Relaxed surfaces of PtSe2 (P-3m1)

Miller indices refer to the conventional cell with roughly a = 3.7 Å, c = 5.1 Å. A slab's termination, or an adsorbate's site, needn't be the most stable one. Unless it was free, the lattice is the bulk crystal's, which may come from another functional.

A (0001) slab with H added as an adsorbate (HPt6Se12), relaxed in RPBE with the first 9 atoms held:
19
Lattice="0 6.4593 0 -5.5939 3.2296 0 0 0 22.1288" pbc="T T F"
Se -1.865 1.077 4.457
Se -3.729 4.306 4.457
Se 0 4.306 4.457
Pt 0 0 5.793
Pt -1.865 3.23 5.793
Pt -3.729 6.459 5.793
Se -3.729 2.153 7.129
Se 0 2.153 7.129
Se -1.865 5.383 7.129
Se -2.176 1.256 12.308
Se -3.957 4.413 12.432
Se -0.206 4.45 12.432
Pt -0.29 0.168 13.689
Pt -2.041 3.327 13.758
Pt -3.902 6.563 13.758
H -4.847 2.798 15.031
Se -0.18 2.267 15.076
Se -2.053 5.481 15.076
Se -3.482 2.01 15.388

A (0001) slab with H added as an adsorbate (HPt6Se12), relaxed in RPBE with the first 9 atoms held:
19
Lattice="0 6.4593 0 -5.5939 3.2296 0 0 0 22.1288" pbc="T T F"
Se -1.865 1.077 4.457
Se -3.729 4.306 4.457
Se 0 4.306 4.457
Pt 0 0 5.793
Pt -1.865 3.23 5.793
Pt -3.729 6.459 5.793
Se -3.729 2.153 7.129
Se 0 2.153 7.129
Se -1.865 5.383 7.129
Se -3.764 4.216 12.423
Se 0 4.152 12.433
Se -1.83 7.446 12.423
Pt -1.914 3.142 13.791
Pt 0 6.294 13.788
Pt -3.68 6.371 13.791
Se 0 2.028 15.064
Se -1.861 5.269 15.139
Se -3.732 8.498 15.139
H 0 1.952 16.594

A (0001) slab with S added as an adsorbate (Pt6SSe12), relaxed in RPBE with the first 9 atoms held:
19
Lattice="0 6.4593 0 -5.5939 3.2296 0 0 0 22.1288" pbc="T T F"
Se -1.865 1.077 4.457
Se -3.729 4.306 4.457
Se 0 4.306 4.457
Pt 0 0 5.793
Pt -1.865 3.23 5.793
Pt -3.729 6.459 5.793
Se -3.729 2.153 7.129
Se 0 2.153 7.129
Se -1.865 5.383 7.129
Se -1.863 1.324 12.471
Se -3.706 4.516 12.471
Se -5.55 7.782 12.471
Pt -5.591 3.475 13.824
Pt -1.821 3.476 13.825
Pt -3.706 6.67 13.824
Se -3.707 2.387 15.102
Se -5.571 5.617 15.163
Se -1.841 5.617 15.164
S -3.711 2.387 17.201

A (0001) slab with O2H added as an adsorbate (HO2Pt6Se12), relaxed in RPBE with the first 9 atoms held:
21
Lattice="0 6.4593 0 -5.5939 3.2296 0 0 0 22.1288" pbc="T T F"
Se -1.865 1.077 4.457
Se -3.729 4.306 4.457
Se 0 4.306 4.457
Pt 0 0 5.793
Pt -1.865 3.23 5.793
Pt -3.729 6.459 5.793
Se -3.729 2.153 7.129
Se 0 2.153 7.129
Se -1.865 5.383 7.129
Se -1.901 1.207 12.433
Se -3.831 4.433 12.464
Se -0.077 4.415 12.486
Pt -0.088 0.109 13.82
Pt -1.963 3.337 13.801
Pt -3.788 6.577 13.796
Se -3.817 2.258 15.141
Se -0.113 2.256 15.144
Se -1.956 5.48 15.138
O -0.712 1.36 17.087
O -0.889 2.287 18.13
H -1.845 2.499 18.075
